Relaxed surfaces of N9B9Se16Mg2Sn6Na4 (P3m1)

Miller indices refer to the conventional cell with roughly a = 7.6 Å, c = 17.3 Å. A slab's termination, or an adsorbate's site, needn't be the most stable one. Unless it was free, the lattice is the bulk crystal's, which may come from another functional.

A (0001) slab (9 B, 2 Mg, 9 N, 4 Na, 16 Se and 6 Sn atoms), relaxed in r2SCAN+rVV10 with the first 12 atoms held:
46
Lattice="7.5814 0 0 -3.7907 6.5657 0 0 0 28.5447" pbc="T T F"
Sn 3.791 0.007 12.3
Sn 1.901 3.279 12.3
Sn 5.68 3.279 12.3
Mg 0 0 12.374
Se 0 2.21 13.961
Se 3.791 2.189 14.028
Se -1.877 5.461 13.961
Se 1.877 5.461 13.961
Na 0 4.377 15.947
Na 1.895 1.094 15.951
Na 5.687 1.094 15.951
Na 3.791 4.378 15.951
N 1.263 0.729 7.394
N 3.791 0.729 7.415
N 6.318 0.729 7.394
B 0 1.458 7.401
B 2.528 1.459 7.414
B 5.054 1.459 7.414
N 0 2.918 7.417
N 2.527 2.918 7.415
N 5.054 2.918 7.415
B -1.264 3.647 7.418
B 1.264 3.647 7.418
B 3.791 3.647 7.414
N -1.264 5.107 7.417
N 1.264 5.107 7.417
N 3.791 5.107 7.394
B -2.528 5.836 7.401
B 0 5.837 7.418
B 2.528 5.836 7.401
Se 1.892 1.092 10.847
Se 5.69 1.092 10.847
Se 0 4.377 10.772
Se 3.791 4.381 10.847
Se 0 0 17.878
Se -1.872 3.296 17.94
Se 1.872 3.296 17.94
Se 0 6.539 17.94
Mg 3.791 2.189 19.52
Sn 0 2.182 19.604
Sn -1.901 5.475 19.604
Sn 1.901 5.475 19.604
Se 1.903 1.099 21.05
Se 5.679 1.099 21.05
Se 3.791 4.369 21.05
Se 0 4.377 21.134

A (11-21) slab (27 B, 6 Mg, 27 N, 12 Na, 48 Se and 18 Sn atoms), relaxed in r2SCAN+rVV10 with the first 56 atoms held:
138
Lattice="13.1313 0 0 6.5657 17.516 0 0 0 25.5104" pbc="T T F"
Se 5.461 5.165 10.699
Se 12.027 5.173 10.663
Na 7.66 7.112 11.111
Na 14.225 7.111 11.112
B 8.022 15.89 11.116
N 9.483 15.883 11.114
B 12.403 15.881 11.114
N 13.861 15.878 11.114
B 16.78 15.886 11.115
N 18.239 15.896 11.118
Se 9.861 9.056 11.521
Se 16.427 9.046 11.562
Se 4.377 1.645 11.841
Se 10.948 1.717 11.857
Sn 5.474 10.679 11.897
Sn 12.04 10.677 11.907
Sn 6.573 3.137 12.172
Mg 13.131 3.209 12.188
Se 7.666 12.088 12.226
Se 14.232 12.093 12.205
B 10.213 15.608 12.349
N 11.673 15.609 12.349
B 14.59 15.612 12.35
N 16.049 15.605 12.347
B 18.969 15.617 12.348
N 7.295 15.623 12.35
Se 2.21 4.758 12.531
Se 8.754 4.824 12.546
Na 4.377 6.697 12.961
Na 10.944 6.701 12.962
Se 6.541 8.641 13.392
Se 13.131 8.586 13.38
B 8.024 15.339 13.582
N 9.484 15.332 13.581
B 12.403 15.343 13.585
N 13.86 15.349 13.586
B 16.778 15.335 13.58
N 18.238 15.336 13.581
Se 1.092 1.308 13.703
Se 7.657 1.306 13.712
Mg 8.754 10.181 13.733
Sn 15.314 10.268 13.753
Sn 3.279 2.725 14.028
Sn 9.845 2.728 14.016
Se 10.93 11.681 14.066
Se 17.508 11.762 14.084
Se 12.027 4.344 14.4
Se 5.461 4.352 14.364
Na 7.66 6.291 14.813
Na 14.225 6.291 14.812
B 5.837 15.061 14.815
N 7.295 15.058 14.814
B 10.214 15.066 14.816
N 11.673 15.076 14.818
B 14.588 15.07 14.817
N 16.049 15.062 14.815
Se 4.643 9.313 6.592
Na 14.875 9.321 6.809
Na 7.546 8.017 7.206
N 7.328 16.742 7.398
N 11.707 16.676 7.385
N 16.083 16.672 7.384
Se 9.974 9.84 7.585
Se 14.176 12.039 7.562
B 14.84 16.555 7.742
Se 4.254 3.479 7.806
Se 14.133 6.238 7.764
B 10.463 16.631 7.754
B 19.215 16.655 7.762
Se 11.056 2.756 7.905
Na 3.871 6.366 7.947
Se 7.563 12.549 8.096
Sn 5.547 11.02 8.2
Sn 12.01 11.108 8.326
Sn 13.08 4.113 8.567
B 12.391 16.394 8.609
B 16.767 16.422 8.619
B 8.01 16.458 8.623
Mg 6.621 4.035 8.666
Se 8.626 5.649 8.68
N 13.85 16.335 8.667
N 9.474 16.436 8.687
N 18.227 16.425 8.687
Na 11.031 7.359 8.88
Se 6.645 9.268 9.741
Se 1.211 2.247 9.786
Se 13.133 9.291 9.757
Se 7.671 2.079 9.942
B 10.226 16.149 9.923
N 11.678 16.144 9.885
B 14.605 16.114 9.917
N 16.055 16.134 9.884
N 7.301 16.171 9.892
B 18.981 16.155 9.926
Sn 8.71 11.027 9.977
Mg 15.15 11.008 10.036
Se 17.374 12.324 9.966
Sn 9.851 3.562 10.159
Se 10.941 12.565 10.185
Sn 3.438 3.504 10.259
Se 9.965 8.115 15.222
Se 3.381 8.106 15.265
Se 4.501 0.835 15.458
Se 11.016 0.766 15.505
Sn 12.068 9.779 15.844
Sn 5.389 9.771 15.875
Se 7.53 11.336 15.867
Se 14.183 11.335 15.919
Sn 13.162 2.277 16.017
N 9.461 14.786 16.037
N 18.216 14.787 16.037
B 8 14.801 16.096
B 12.38 14.818 16.095
B 16.753 14.793 16.095
N 13.838 14.859 16.051
Se 2.148 4.01 16.231
Se 8.727 3.967 16.207
Mg 6.63 2.243 16.267
Na 11.147 5.761 16.958
B 6.07 14.601 16.977
B 10.451 14.593 16.97
B 14.828 14.676 16.988
Na 4.602 5.647 17.104
Sn 8.72 9.45 17.053
Se 13.238 7.824 17.161
Mg 15.303 9.38 17.213
Se 6.789 7.832 17.333
N 11.698 14.542 17.324
N 7.318 14.557 17.33
N 16.075 14.569 17.329
Sn 3.347 1.984 17.454
Sn 9.855 2.004 17.51
Se 1.287 0.588 17.7
Se 4.21 10.705 17.902
Se 7.926 0.641 18.046
Se 10.707 10.618 18.014
Se 11.931 3.22 18.288
Se 5.216 3.176 18.516
